Relaxed structures: Sn2CO2

Hydrostatic pressure was applied to Sn2CO2. The atoms and the lattice relaxed at each pressure.

Sn2CO2 (I-4m2), unstable to distortion according to a learned potential, relaxed in PBEsol (GPAW):
{"group": "I-4m2", "cell": {"a": 3.484, "c": 11.72}, "sites": [["C", "2b", 0, 0, 0.5], ["O", "4e", 0, 0, 0.1919], ["Sn", "4f", 0, 0.5, 0.6071]]}

Sn2CO2 (I-4m2), at 1.5 GPa, relaxed in PBEsol (GPAW):
{"group": "I-4m2", "cell": {"a": 3.473, "c": 11.607}, "sites": [["C", "2b", 0, 0, 0.5], ["O", "4e", 0, 0, 0.1938], ["Sn", "4f", 0, 0.5, 0.6079]]}

Sn2CO2 (I-4m2), at 3 GPa, relaxed in PBEsol (GPAW):
{"group": "I-4m2", "cell": {"a": 3.462, "c": 11.513}, "sites": [["C", "2b", 0, 0, 0.5], ["O", "4e", 0, 0, 0.1954], ["Sn", "4f", 0, 0.5, 0.6085]]}

Sn2CO2 (I-4m2), at 6 GPa, relaxed in PBEsol (GPAW):
{"group": "I-4m2", "cell": {"a": 3.441, "c": 11.366}, "sites": [["C", "2b", 0, 0, 0.5], ["O", "4e", 0, 0, 0.1979], ["Sn", "4f", 0, 0.5, 0.6095]]}
